Relaxed surfaces of NaSbO3 (R-3)

Miller indices refer to the conventional cell with roughly a = 5.3 Å, c = 15.8 Å. A slab's termination, or an adsorbate's site, needn't be the most stable one. Unless it was free, the lattice is the bulk crystal's, which may come from another functional.

A (0001) slab (6 Na, 18 O and 6 Sb atoms), relaxed in r2SCAN+rVV10:
30
Lattice="5.3005 0 0 -2.6503 4.5904 0 0 0 29.7188" pbc="T T F"
Na 0 0 7.622
O 2.036 0.02 8.475
O 4.265 1.753 8.475
O 1.65 2.817 8.475
Sb 0 3.06 9.539
Sb 2.65 1.53 9.64
O 0.985 1.765 10.713
O -1.614 2.855 10.713
O 0.63 4.561 10.713
Na 0 0 11.811
Na 0 3.06 12.661
O 1.595 0.199 13.74
O 4.33 1.282 13.74
O 2.025 3.109 13.74
Sb 2.65 1.53 14.76
Sb 0 0 14.959
O 3.62 0.248 15.979
O 1.055 1.331 15.979
O 3.275 3.011 15.979
Na 0 3.06 17.058
Na 2.65 1.53 17.908
O -0.63 1.56 19.006
O 1.614 3.265 19.006
O -0.985 4.356 19.006
Sb 0 0 20.079
Sb 0 3.06 20.18
O 0.614 1.51 21.244
O -1.65 3.304 21.244
O 1.036 4.367 21.244
Na 2.65 1.53 22.097
